Relaxed surfaces of NbMg2N3 (P21/c)

Miller indices refer to the conventional cell with roughly a = 5.3 Å, b = 9.3 Å, c = 5.4 Å, beta = 109.7°. A slab's termination, or an adsorbate's site, needn't be the most stable one. Unless it was free, the lattice is the bulk crystal's, which may come from another functional.

A (10-1) slab (24 Mg, 36 N and 12 Nb atoms), relaxed in r2SCAN:
72
Lattice="6.1945 0 0 0 9.2845 0 0 0 25.9651" pbc="T T F"
N 3.01 1.635 7.404
N 0.15 4.624 7.394
N 3 7.633 7.413
Mg 1.571 0.011 7.477
Mg 4.688 3.111 7.502
N 3.037 4.633 7.522
Mg 4.614 6.139 7.474
Mg 4.508 9.259 7.464
N 0.022 1.584 7.613
Nb 1.713 3.153 7.632
Nb 1.536 6.3 7.636
N 0.034 7.641 7.58
Nb 0.024 1.424 9.551
N 1.544 3.066 9.588
Mg 0.005 4.629 9.65
N 1.485 6.262 9.602
N 1.447 0.044 9.725
Mg 3.105 1.532 9.692
Mg 3.148 4.671 9.722
N 4.666 6.251 9.735
Nb 6.019 7.651 9.729
Mg 3.028 7.798 9.694
N 4.709 9.274 9.664
N 4.696 3.054 9.779
N 6.161 1.618 11.831
Nb 4.842 3.1 11.767
N 6.121 7.66 11.784
Mg 1.608 3.129 11.864
N 6.13 4.609 11.899
N 3.179 4.68 11.865
Mg 1.481 6.157 11.897
N 3.115 7.675 11.936
Mg 1.513 9.277 11.877
Mg 4.638 9.28 11.899
N 3.135 1.598 11.961
Nb 4.48 6.247 12.024
Nb 3.244 1.604 13.941
N 4.608 3.032 14.029
N 4.589 6.24 14.004
N 4.545 0.038 14.1
Mg 0.048 1.515 14.068
Mg 0.016 4.635 14.088
Mg 3.086 4.638 14.066
N 1.563 6.26 14.134
Mg 6.115 7.771 14.102
N 1.593 9.251 14.066
N 1.602 3.018 14.181
Nb 2.881 7.742 14.198
Mg 4.575 0.029 16.243
N 3.058 1.609 16.23
Nb 1.704 3.009 16.236
N 0.082 4.686 16.24
N 3.027 7.697 16.186
Mg 4.695 3.156 16.271
N 3.014 4.632 16.301
Mg 4.618 6.174 16.273
Mg 1.524 9.271 16.316
N 0.044 1.62 16.363
Nb 1.505 6.067 16.414
N 6.179 7.709 16.377
Nb 6.187 1.658 18.329
Nb 6.01 7.796 18.333
N 1.495 2.998 18.385
N 1.507 6.226 18.353
N 4.686 9.275 18.443
Mg 3.109 1.497 18.491
Mg 3.215 4.617 18.502
Mg 6.152 4.653 18.488
Mg 3.036 7.754 18.463
N 4.724 2.991 18.552
N 4.713 6.277 18.561
N 1.378 9.266 18.571

A (131) slab (40 Mg, 60 N and 20 Nb atoms), relaxed in r2SCAN:
120
Lattice="8.7843 0 0 4.364 13.1354 0 0 0 23.8271" pbc="T T F"
N 6.456 11.929 7.421
N 11.115 12.043 7.435
Mg 2.239 1.093 7.533
Mg 6.555 1.065 7.538
N 4.375 1.208 7.492
N 4.275 5.353 7.465
N 8.908 5.447 7.464
Mg 4.406 7.564 7.541
Mg 8.72 7.616 7.5
N 6.566 7.778 7.467
N 4.439 9.893 7.528
Mg 11.045 9.916 7.489
Mg 8.757 12.131 7.484
N 8.821 1.018 7.593
N 2.25 3.342 7.552
Mg 8.775 3.265 7.556
Mg 6.619 5.519 7.556
N 11 7.597 7.637
Nb 6.391 9.805 7.637
N 8.722 9.89 7.613
Nb 4.443 3.234 7.709
N 6.494 3.301 7.656
Nb 2.107 5.319 7.681
Nb 4.314 12.173 7.663
Nb 8.813 9.942 9.527
N 2.161 5.491 9.649
Nb 10.909 7.752 9.584
N 6.622 9.854 9.606
Mg 4.381 1.028 9.715
N 8.712 3.19 9.741
N 4.448 3.271 9.652
Mg 4.384 5.489 9.682
Mg 8.764 5.497 9.734
Mg 6.608 7.671 9.681
N 8.88 7.766 9.739
N 10.897 9.792 9.698
Mg 4.35 9.878 9.736
Mg 6.603 12.035 9.713
N 4.351 12.115 9.65
Mg 10.949 12.092 9.719
N 2.123 1.099 9.801
N 6.648 1.186 9.762
Nb 6.661 3.149 9.773
Mg 2.211 3.271 9.811
N 6.615 5.464 9.801
N 4.3 7.671 9.805
N 8.789 11.969 9.763
Nb 8.931 1.121 9.865
N 8.836 1.058 11.84
N 6.553 3.336 11.832
Nb 6.449 5.585 11.787
Nb 4.278 7.781 11.816
N 4.315 1.036 11.921
Mg 4.392 3.281 11.914
Mg 8.784 3.281 11.914
Mg 2.209 5.473 11.869
N 4.47 5.527 11.906
N 6.521 7.593 11.905
N 11.062 7.649 11.872
Mg 8.79 7.719 11.894
N 4.406 9.772 11.92
Mg 6.574 9.849 11.914
Mg 10.966 9.849 11.914
N 8.742 9.926 11.907
Mg 4.359 11.979 11.933
N 6.627 12.105 11.922
Nb 2.335 0.977 12.04
Mg 6.575 1.09 11.958
N 2.231 3.226 11.995
N 8.733 5.505 11.987
Nb 8.87 11.917 12.011
N 10.871 12.049 11.956
N 2.169 1.099 14.026
Mg 6.574 3.291 14.016
Nb 8.638 5.442 13.962
N 6.661 5.463 14.026
N 8.848 12.027 14.022
Mg 4.4 1.074 14.145
Mg 8.804 1.065 14.093
Nb 2.123 3.413 14.054
N 8.856 3.372 14.086
N 2.136 5.377 14.065
Mg 4.403 5.534 14.112
Mg 10.983 7.606 14.108
N 4.359 7.729 14.064
Mg 6.546 7.663 14.114
Mg 8.798 9.82 14.091
N 11.036 9.906 14.129
N 4.269 11.932 14.088
Mg 6.54 12.027 14.147
N 6.623 1.072 14.178
N 4.336 3.291 14.175
N 8.798 7.583 14.177
N 6.526 9.844 14.221
Nb 11.024 11.946 14.243
Nb 4.336 9.756 14.3
Nb 6.677 1.243 16.146
Nb 4.341 3.329 16.118
N 2.29 3.261 16.171
N 8.747 5.544 16.234
Nb 8.834 7.525 16.164
N 4.427 9.808 16.214
Nb 6.757 9.893 16.19
N 10.933 12.101 16.191
Mg 2.165 1.043 16.271
N 6.534 3.221 16.275
Mg 8.794 3.298 16.271
N 4.409 5.355 16.335
Mg 2.23 5.497 16.289
Mg 6.546 5.47 16.295
Mg 4.392 7.567 16.343
N 8.709 9.805 16.299
Mg 10.888 9.782 16.338
Mg 4.428 12.082 16.327
Mg 8.743 12.134 16.286
N 8.66 1.115 16.363
N 4.51 1.21 16.362
N 10.817 7.655 16.392
N 6.692 7.769 16.406
N 6.582 11.92 16.36
